Relaxed structures: P4/mmm NbIr(110) on F-43m InP(110)

3 cells of NbIr(110) on 2 of InP(110), with [1-10] along [1-10]; the film is strained by +3.2% and +1.7% in the plane and −3.3% along its normal. The learned potential PET-MAD placed the film on the substrate, for up to three pairs of terminations. DFT then relaxed up to 6 Å on each side of the interface, with the rest of the substrate held and the rest of the film rigid, and the same atoms of each slab alone.

The interface (22 In, 18 Ir, 18 Nb and 22 P atoms), relaxed in r2SCAN+rVV10:
80
Lattice="4.162 0 0 0 11.772 0 0 0 46.08" pbc="T T F"
P 2.079 4.235 6.658
P 2.079 10.121 6.658
In 4.16 5.468 7.319
In 4.16 11.354 7.319
In 2.084 2.93 8.878
In 2.084 8.816 8.878
P 0.002 1.466 8.978
P 0.002 7.352 8.978
P 2.082 4.383 11.012
P 2.082 10.269 11.012
In 0.002 5.865 11.072
In 0.002 11.752 11.072
P 0 1.472 13.118
In 2.081 2.943 13.118
P 0 7.358 13.118
In 2.081 8.829 13.118
In 0 0 15.199
P 2.081 4.415 15.199
In 0 5.886 15.199
P 2.081 10.3 15.199
P 0 1.472 17.28
In 2.081 2.943 17.28
P 0 7.358 17.28
In 2.081 8.829 17.28
In 0 0 19.361
P 2.081 4.415 19.361
In 0 5.886 19.361
P 2.081 10.3 19.361
P 0 1.472 21.442
In 2.081 2.943 21.442
P 0 7.358 21.442
In 2.081 8.829 21.442
In 0 5.778 23.418
In 0 0.022 23.524
P 2.081 4.349 23.564
P 2.081 10.306 23.58
P 4.161 7.318 25.391
P 0 1.539 25.568
In 2.08 8.787 25.673
In 2.081 3.004 25.771
In 0.003 11.539 27.386
In 4.162 6.304 27.653
P 2.081 4.107 28.155
P 2.081 8.495 28.278
Ir 0 4.303 29.557
Ir 0 8.357 29.599
Nb 2.083 10.585 29.607
Nb 2.081 6.302 29.736
Nb 2.081 2.168 29.775
Ir 0 0.49 29.871
Ir 2.081 4.343 31.519
Nb 0 6.36 31.523
Ir 2.081 8.369 31.521
Nb 0 2.467 31.687
Nb 0.001 10.2 31.655
Ir 2.081 0.405 31.767
Ir 0 4.426 33.548
Nb 2.08 6.338 33.461
Ir 4.162 8.259 33.538
Ir 0 0.452 33.599
Nb 2.079 2.443 33.574
Nb 2.079 10.198 33.614
Ir 2.081 0.448 35.515
Nb 4.159 2.442 35.517
Ir 2.081 4.372 35.515
Nb 4.159 6.366 35.517
Ir 2.081 8.296 35.515
Nb 4.159 10.29 35.517
Ir 0.005 0.44 37.491
Nb 2.084 2.339 37.508
Ir 0.005 4.364 37.491
Nb 2.084 6.263 37.508
Ir 0.005 8.288 37.491
Nb 2.084 10.187 37.508
Ir 2.088 0.384 39.368
Ir 2.088 4.309 39.368
Ir 2.088 8.232 39.368
Nb 0.012 2.73 39.476
Nb 0.012 6.654 39.476
Nb 0.012 10.578 39.476

The strained slab of P4/mmm NbIr(110) alone (18 Ir and 18 Nb atoms), relaxed in r2SCAN+rVV10:
36
Lattice="4.162 0 0 0 11.772 0 0 0 23.04" pbc="T T F"
Nb 2.08 6.096 6.635
Nb 2.081 2.155 6.652
Ir 4.161 3.725 6.738
Ir 4.161 7.653 6.742
Nb 2.079 9.988 6.657
Ir 4.159 11.565 6.735
Nb 4.161 1.865 8.61
Ir 2.08 3.902 8.579
Nb 0 5.79 8.612
Ir 2.08 7.811 8.59
Nb 4.161 9.721 8.619
Ir 2.079 11.749 8.579
Ir 4.16 3.882 10.543
Ir 4.16 7.803 10.546
Ir 4.16 11.731 10.545
Nb 2.078 1.937 10.559
Nb 2.078 5.858 10.568
Nb 2.078 9.783 10.558
Nb 4.157 1.949 12.508
Ir 2.079 3.88 12.506
Nb 4.157 5.873 12.508
Ir 2.079 7.804 12.506
Nb 4.157 9.797 12.508
Ir 2.079 11.727 12.506
Nb 2.082 1.846 14.498
Ir 0.003 3.871 14.482
Nb 2.082 5.77 14.498
Ir 0.003 7.795 14.482
Nb 2.082 9.694 14.498
Ir 0.003 11.719 14.482
Ir 2.086 3.816 16.358
Ir 2.086 7.74 16.358
Ir 2.086 11.664 16.358
Nb 0.01 2.238 16.466
Nb 0.01 6.162 16.466
Nb 0.01 10.086 16.466
